Relaxed structures: I-42m Ag2BaGeS4(001) on Pm-3m BaSnO3(100)

2 cells of Ag2BaGeS4(001) on 5 of BaSnO3(100), with [1-10] along [012]; the film is strained by −4.3% and −4.3% in the plane and +7.3% along its normal. The learned potential PET-MAD placed the film on the substrate, for up to three pairs of terminations. DFT then relaxed up to 6 Å on each side of the interface, with the rest of the substrate held and the rest of the film rigid, and the same atoms of each slab alone.

The interface (24 Ag, 37 Ba, 12 Ge, 75 O, 48 S and 25 Sn atoms), relaxed in r2SCAN+rVV10:
221
Lattice="4.1233 8.2465 0 -8.2465 4.1233 0 0 0 60.48" pbc="T T F"
O -2.065 2.06 7.602
O -6.188 6.183 7.602
O -2.065 6.183 7.602
O 2.059 6.183 7.602
O -2.065 10.307 7.602
Ba -8.245 4.122 7.726
Ba -4.122 4.122 7.726
Ba 0.001 4.122 7.726
Ba -4.122 8.245 7.726
Ba 0.001 8.245 7.726
Sn -2.063 2.059 9.641
Sn -6.186 6.183 9.641
Sn -2.063 6.183 9.641
Sn 2.061 6.183 9.641
Sn -2.063 10.306 9.641
O 0 2.06 9.662
O -6.184 4.122 9.662
O -2.061 4.122 9.662
O -4.123 6.183 9.662
O 0 6.183 9.662
O -6.184 8.245 9.662
O -2.061 8.245 9.662
O 2.062 8.245 9.662
O -4.123 10.307 9.662
O 0 10.307 9.662
O -2.063 2.062 11.712
Ba -4.126 4.12 11.741
Ba -0.003 4.12 11.741
O -6.186 6.185 11.712
O -2.063 6.185 11.712
O 2.061 6.185 11.712
Ba -4.126 8.244 11.741
Ba -0.002 8.244 11.741
Ba 4.121 8.244 11.741
O -2.063 10.309 11.712
O -4.123 2.062 13.775
Sn -2.062 2.062 13.775
O 0 2.062 13.775
O -6.185 4.123 13.775
O -2.062 4.123 13.775
O 2.062 4.123 13.775
Sn -6.185 6.185 13.775
O -4.123 6.185 13.775
Sn -2.062 6.185 13.775
O 0 6.185 13.775
Sn 2.062 6.185 13.775
O -2.062 8.247 13.775
O 2.062 8.246 13.775
O -4.123 10.308 13.775
Sn -2.062 10.308 13.775
Ba 0 0 15.836
O -2.062 2.062 15.836
Ba -4.123 4.123 15.836
Ba 0 4.123 15.836
O -6.185 6.185 15.836
O -2.062 6.185 15.836
O 2.062 6.185 15.836
Ba -4.123 8.246 15.836
Ba 0 8.246 15.836
O -2.062 10.308 15.836
O -4.123 2.062 17.898
Sn -2.062 2.062 17.898
O 0 2.062 17.898
O -6.185 4.123 17.898
O -2.062 4.123 17.898
O 2.062 4.123 17.898
Sn -6.185 6.185 17.898
O -4.123 6.185 17.898
Sn -2.062 6.185 17.898
O 0 6.185 17.898
Sn 2.062 6.185 17.898
O -2.062 8.247 17.898
O 2.062 8.246 17.898
O -4.123 10.308 17.898
Sn -2.062 10.308 17.898
Ba 0 0 19.96
O -2.062 2.062 19.96
Ba -4.123 4.123 19.96
Ba 0 4.123 19.96
O -6.185 6.185 19.96
O -2.062 6.185 19.96
O 2.062 6.185 19.96
Ba -4.123 8.246 19.96
Ba 0 8.246 19.96
O -2.062 10.308 19.96
O -4.126 2.062 22.048
Sn -2.059 2.057 22.026
O 0.003 2.076 22.019
O -6.194 4.126 21.992
O -2.083 4.112 22.003
Sn -6.193 6.181 22.028
O -4.138 6.204 22.015
Sn -2.062 6.184 21.983
O 0.009 6.171 22.014
Sn 2.063 6.196 22.027
O -2.047 8.254 22.019
O 2.069 8.251 21.985
O -4.132 10.294 22.006
Sn -2.07 10.313 22.024
O 2.054 4.126 22.074
Ba -4.151 4.115 24.05
O -2.065 6.144 23.981
Ba 0.002 0.009 24.129
O -1.996 1.977 24.108
Ba -0.014 4.111 24.074
O -6.222 6.066 24.134
O 2.096 6.335 24.118
Ba -4.133 8.261 24.052
Ba 0.024 8.254 24.07
O -2.144 10.408 24.091
O 2.061 4.154 25.836
O -2.123 8.197 25.83
O -4.148 2.076 25.9
O -2.037 4.151 25.933
Sn -2.049 6.184 25.966
O -4.1 6.123 26.103
O -0.02 6.244 26.095
Sn -2.04 10.219 26.149
Sn -2.123 2.103 26.178
Sn 2.085 6.142 26.172
Sn -6.213 6.295 26.183
O -0.048 1.945 26.299
O -4.077 10.47 26.257
O -6.171 4.109 26.481
O 2.035 8.269 26.487
Ag -4.177 4.375 27.659
Ag 0.119 7.576 28.178
Ba -8.183 4.188 28.3
S -1.676 9.084 28.65
S 2.062 6.107 28.742
S -5.968 6.448 28.717
S -2.674 2.928 28.793
Ge 1.756 4.188 29.881
Ge -0.306 10.302 29.967
Ba -2.77 6.272 30.241
S -5.996 3.391 30.799
S -0.151 4.663 30.887
S -5.028 7.944 31.488
S 0.867 9.292 31.503
Ag -1.612 2.876 32.017
Ag 0.567 6.806 31.999
Ag -3.217 9.856 31.974
Ag -5.588 5.467 32.282
S -1.741 7.825 32.931
S -3.294 4.66 32.989
S 2.914 6.712 33.043
S 0.345 1.717 33.081
Ba 1.569 4.225 34.313
Ge -2.551 6.287 34.311
Ge 3.634 8.348 34.311
Ba -0.493 10.41 34.313
S -0.962 5.496 35.601
S -4.138 7.081 35.602
S 2.047 9.143 35.602
S -3.024 11.681 35.601
Ag -1.525 3.198 36.46
Ag -5.646 5.261 36.459
Ag 0.539 7.322 36.459
Ag -3.587 9.383 36.46
S 0.773 2.636 37.318
S -3.825 3.754 37.313
S 2.36 5.816 37.313
S -1.288 8.821 37.318
Ge 1.573 4.225 38.604
Ba -2.554 6.287 38.607
Ba 3.631 8.348 38.607
Ge -0.489 10.41 38.604
S -0.014 5.019 39.896
S -5.086 7.558 39.895
S 1.099 9.619 39.895
S -2.076 11.204 39.896
Ag -1.522 3.199 40.753
Ag -5.649 5.26 40.753
Ag 0.536 7.321 40.753
Ag -3.584 9.384 40.753
S 0.298 1.692 41.607
S -3.35 4.698 41.611
S 2.835 6.759 41.611
S -1.764 7.877 41.607
Ba 1.569 4.225 42.9
Ge -2.551 6.287 42.897
Ge 3.634 8.348 42.897
Ba -0.493 10.41 42.9
S -0.962 5.496 44.188
S -4.138 7.081 44.189
S 2.047 9.143 44.189
S -3.024 11.681 44.188
Ag -1.525 3.198 45.047
Ag -5.646 5.261 45.046
Ag 0.539 7.322 45.046
Ag -3.587 9.383 45.047
S 0.773 2.636 45.905
S -3.825 3.754 45.9
S 2.36 5.816 45.9
S -1.288 8.821 45.905
Ge 1.573 4.225 47.191
Ba -2.554 6.287 47.194
Ba 3.631 8.348 47.194
Ge -0.489 10.41 47.191
S -0.026 5.019 48.468
S -5.072 7.564 48.467
S 1.113 9.626 48.467
S -2.087 11.204 48.468
Ag -5.638 5.26 49.381
Ag 0.547 7.321 49.381
Ag -1.519 3.203 49.453
Ag -3.581 9.388 49.453
S 0.302 1.643 50.253
S -3.344 4.747 50.281
S 2.841 6.808 50.281
S -1.759 7.828 50.253
Ba 1.575 4.22 51.3
Ba -0.487 10.405 51.3
Ge -2.545 6.296 51.668
Ge 3.64 8.358 51.668
Ag -1.512 3.213 52.877
S -0.889 5.49 52.886
S -4.188 7.117 52.896
S 1.997 9.179 52.896
Ag -3.573 9.398 52.877
S -2.951 11.675 52.886

The strained slab of I-42m Ag2BaGeS4(001) alone (24 Ag, 12 Ba, 12 Ge and 48 S atoms), relaxed in r2SCAN+rVV10:
96
Lattice="4.1233 8.2465 0 -8.2465 4.1233 0 0 0 38.4" pbc="T T F"
S 0.654 2.611 7.065
S -3.854 3.834 7.053
Ag -5.719 5.288 7.079
S 2.331 5.897 7.051
Ag 0.465 7.35 7.075
S -1.409 8.795 7.062
Ge 1.503 4.254 8.271
Ge -0.559 10.435 8.269
Ba -2.607 6.299 8.642
Ba 3.579 8.36 8.642
S -0.035 5.003 9.702
S -5.175 7.621 9.665
S 1.01 9.681 9.663
S -2.095 11.188 9.701
Ag -5.704 5.29 10.424
Ag 0.481 7.351 10.426
Ag -1.586 3.215 10.603
Ag -3.646 9.401 10.602
S 0.261 1.715 11.472
S -3.423 4.725 11.476
S 2.762 6.786 11.476
S -1.8 7.9 11.472
Ba 1.514 4.25 12.763
Ge -2.606 6.311 12.76
Ge 3.579 8.373 12.76
Ba -0.548 10.434 12.763
S -1.017 5.521 14.051
S -4.193 7.106 14.051
S 1.992 9.167 14.051
S -3.079 11.706 14.051
Ag -1.581 3.223 14.909
Ag -5.701 5.285 14.909
Ag 0.484 7.347 14.909
Ag -3.642 9.408 14.909
S 0.718 2.661 15.767
S -3.881 3.778 15.762
S 2.304 5.84 15.762
S -1.344 8.845 15.767
Ge 1.518 4.25 17.053
Ba -2.609 6.311 17.056
Ba 3.576 8.373 17.056
Ge -0.544 10.435 17.053
S -0.07 5.044 18.345
S -5.141 7.582 18.344
S 1.044 9.644 18.344
S -2.131 11.229 18.345
Ag -1.577 3.224 19.202
Ag -5.704 5.284 19.203
Ag 0.481 7.346 19.203
Ag -3.639 9.409 19.202
S 0.243 1.717 20.056
S -3.405 4.722 20.06
S 2.78 6.784 20.06
S -1.819 7.902 20.056
Ba 1.514 4.25 21.349
Ge -2.606 6.311 21.347
Ge 3.579 8.373 21.347
Ba -0.548 10.434 21.349
S -1.017 5.521 22.637
S -4.193 7.106 22.638
S 1.992 9.167 22.638
S -3.079 11.706 22.637
Ag -1.581 3.223 23.496
Ag -5.701 5.285 23.495
Ag 0.484 7.347 23.495
Ag -3.642 9.408 23.496
S -3.881 3.778 24.349
S 2.304 5.84 24.349
S 0.718 2.661 24.354
S -1.344 8.845 24.354
Ge 1.518 4.25 25.64
Ba -2.609 6.311 25.643
Ba 3.576 8.373 25.643
Ge -0.544 10.435 25.64
S -0.081 5.043 26.917
S -5.127 7.589 26.916
S 1.058 9.65 26.916
S -2.142 11.228 26.917
Ag -5.694 5.284 27.83
Ag 0.491 7.346 27.83
Ag -1.574 3.228 27.902
Ag -3.636 9.413 27.902
S 0.247 1.667 28.703
S -3.399 4.771 28.731
S 2.785 6.833 28.731
S -1.814 7.852 28.703
Ba 1.52 4.245 29.749
Ba -0.542 10.43 29.749
Ge -2.6 6.321 30.117
Ge 3.585 8.382 30.117
Ag -1.567 3.238 31.326
S -0.944 5.515 31.335
S -4.243 7.142 31.345
S 1.942 9.203 31.345
Ag -3.628 9.422 31.326
S -3.006 11.7 31.335

The interface (24 Ag, 37 Ba, 12 Ge, 75 O, 48 S and 25 Sn atoms), relaxed in r2SCAN+rVV10:
221
Lattice="4.1233 8.2465 0 -8.2465 4.1233 0 0 0 60.48" pbc="T T F"
Sn -2.063 2.06 7.432
O -0.001 2.059 7.413
O -6.182 4.122 7.413
O -2.059 4.122 7.413
Sn -6.187 6.184 7.432
O -4.124 6.182 7.413
Sn -2.063 6.184 7.432
O -0.001 6.182 7.413
Sn 2.06 6.184 7.432
O -6.182 8.245 7.413
O -2.059 8.245 7.413
O 2.064 8.245 7.413
O -4.124 10.306 7.413
Sn -2.063 10.307 7.432
O -0.001 10.306 7.413
Ba -4.125 4.12 9.405
Ba -0.002 4.12 9.405
Ba -4.125 8.243 9.405
Ba -0.002 8.243 9.405
Ba 4.122 8.243 9.405
O -2.062 2.061 9.458
O -6.185 6.184 9.458
O -2.062 6.184 9.458
O 2.062 6.184 9.458
O -2.062 10.307 9.458
O -4.123 2.061 11.514
Sn -2.061 2.06 11.52
O 0.001 2.061 11.514
O -6.183 4.122 11.515
O -2.059 4.122 11.515
Sn -6.184 6.183 11.52
O -4.123 6.184 11.514
Sn -2.061 6.183 11.52
O 0.001 6.184 11.514
Sn 2.062 6.183 11.52
O -6.183 8.245 11.515
O -2.059 8.245 11.515
O 2.064 8.245 11.515
O -4.122 10.308 11.514
Sn -2.061 10.306 11.52
Ba 0 0 13.575
O -2.062 2.062 13.575
Ba -4.123 4.123 13.575
Ba 0 4.123 13.575
O -6.185 6.185 13.575
O -2.062 6.185 13.575
O 2.062 6.185 13.575
Ba -4.123 8.246 13.575
Ba 0 8.246 13.575
O -2.062 10.308 13.575
O -4.123 2.062 15.636
Sn -2.062 2.062 15.636
O 0 2.062 15.636
O -6.185 4.123 15.636
O -2.062 4.123 15.636
O 2.062 4.123 15.636
Sn -6.185 6.185 15.636
O -4.123 6.185 15.636
Sn -2.062 6.185 15.636
O 0 6.185 15.636
Sn 2.062 6.185 15.636
O -2.062 8.247 15.636
O 2.062 8.246 15.636
O -4.123 10.308 15.636
Sn -2.062 10.308 15.636
Ba 0 0 17.698
O -2.062 2.062 17.698
Ba -4.123 4.123 17.698
Ba 0 4.123 17.698
O -6.185 6.185 17.698
O -2.062 6.185 17.698
O 2.062 6.185 17.698
Ba -4.123 8.246 17.698
Ba 0 8.246 17.698
O -2.062 10.308 17.698
O -4.123 2.062 19.76
Sn -2.062 2.062 19.76
O 0 2.062 19.76
O -6.185 4.123 19.76
O -2.062 4.123 19.76
O 2.062 4.123 19.76
Sn -6.185 6.185 19.76
O -4.123 6.185 19.76
Sn -2.062 6.185 19.76
O 0 6.185 19.76
Sn 2.062 6.185 19.76
O -2.062 8.247 19.76
O 2.062 8.246 19.76
O -4.123 10.308 19.76
Sn -2.062 10.308 19.76
O -2.093 2.03 21.811
Ba -4.128 4.118 21.791
Ba 0.006 4.132 21.792
O -6.184 6.188 21.808
O -2.028 6.221 21.813
O 2.068 6.193 21.829
Ba 0 8.247 21.807
Ba -4.119 8.259 21.804
O -2.07 10.299 21.829
Ba -4.127 12.359 21.803
O -0.001 2.057 23.802
O -2.06 4.125 23.775
O -4.119 6.195 23.8
O -4.14 2.075 23.91
Sn -2.074 2.059 23.868
O -6.18 4.105 23.874
O 2.057 4.147 23.882
Sn -6.183 6.187 23.858
Sn -2.047 6.192 23.873
O 0.017 6.177 23.916
Sn 2.066 6.191 23.922
O 2.05 8.238 23.903
O -2.048 8.26 23.913
O -4.124 10.31 23.919
Sn -2.068 10.308 23.92
Ba 0.007 0.083 25.845
Ba -0.053 4.023 25.759
Ba -4.066 4.22 25.756
O -1.995 2.143 25.882
O -2.13 6.1 25.887
O -6.181 6.185 25.858
Ba -4.133 8.168 25.852
Ba -0.001 8.263 25.9
O 2.1 6.233 26.021
O -2.095 10.278 26.02
Ag 1.403 5.701 28.102
Ag -1.48 10.887 28.111
S -0.79 6.674 28.814
S 0.735 9.93 28.813
S -7.075 4.513 28.885
S -5.367 7.945 28.872
Ge -6.22 6.234 29.987
Ge -0.032 8.305 30.085
Ba -2.102 4.184 30.321
Ba -4.17 10.359 30.485
S 0.468 2.893 31.373
S -4.668 5.468 31.388
S 1.517 7.56 31.5
S -1.595 9.052 31.482
Ag -5.185 3.156 32.246
Ag 0.987 5.2 32.244
Ag -1.041 1.119 32.316
Ag -3.153 7.249 32.317
S -2.897 2.597 33.222
S -1.299 5.765 33.219
S -4.971 8.769 33.245
S -3.35 11.961 33.24
Ge -2.098 4.182 34.517
Ba -6.225 6.243 34.52
Ba -0.04 8.305 34.52
Ge -4.16 10.367 34.517
S -0.51 3.391 35.808
S -3.685 4.976 35.809
S 2.499 7.038 35.809
S -2.571 9.576 35.808
Ag -1.073 1.093 36.666
Ag -5.193 3.156 36.666
Ag 0.992 5.217 36.666
Ag -3.135 7.278 36.666
S -7.021 4.654 37.524
S -0.836 6.716 37.524
S -5.435 7.834 37.52
S 0.75 9.895 37.52
Ba -2.102 4.181 38.813
Ge -6.222 6.243 38.81
Ge -0.037 8.305 38.81
Ba -4.163 10.366 38.813
S 0.438 2.915 40.102
S -4.633 5.452 40.101
S 1.552 7.514 40.101
S -1.624 9.099 40.102
Ag -1.07 1.094 40.959
Ag -5.196 3.155 40.96
Ag 0.989 5.216 40.96
Ag -3.132 7.279 40.959
S -2.898 2.592 41.818
S -1.311 5.772 41.813
S -4.959 8.777 41.818
S -3.373 11.957 41.813
Ge -2.098 4.182 43.104
Ba -6.225 6.243 43.107
Ba -0.04 8.305 43.107
Ge -4.16 10.367 43.104
S -0.51 3.391 44.395
S -3.685 4.976 44.396
S 2.499 7.038 44.396
S -2.571 9.576 44.395
Ag -1.073 1.093 45.253
Ag -5.193 3.156 45.253
Ag 0.992 5.217 45.253
Ag -3.135 7.278 45.253
S -7.021 4.654 46.111
S -0.836 6.716 46.111
S -5.435 7.834 46.106
S 0.75 9.895 46.106
Ba -2.102 4.181 47.4
Ge -6.222 6.243 47.397
Ge -0.037 8.305 47.397
Ba -4.163 10.366 47.4
S 0.427 2.914 48.675
S -4.619 5.459 48.674
S 1.565 7.521 48.674
S -1.635 9.098 48.675
Ag -5.186 3.155 49.587
Ag 0.999 5.216 49.587
Ag -1.067 1.098 49.66
Ag -3.128 7.283 49.66
S -2.892 2.642 50.488
S -1.307 5.722 50.46
S -4.954 8.827 50.488
S -3.368 11.907 50.46
Ba -6.219 6.239 51.506
Ba -0.034 8.3 51.506
Ge -2.092 4.191 51.874
Ge -4.154 10.376 51.874
Ag -1.059 1.108 53.084
S -0.437 3.385 53.092
S -3.736 5.012 53.103
S 2.449 7.074 53.103
Ag -3.121 7.293 53.084
S -2.499 9.57 53.092
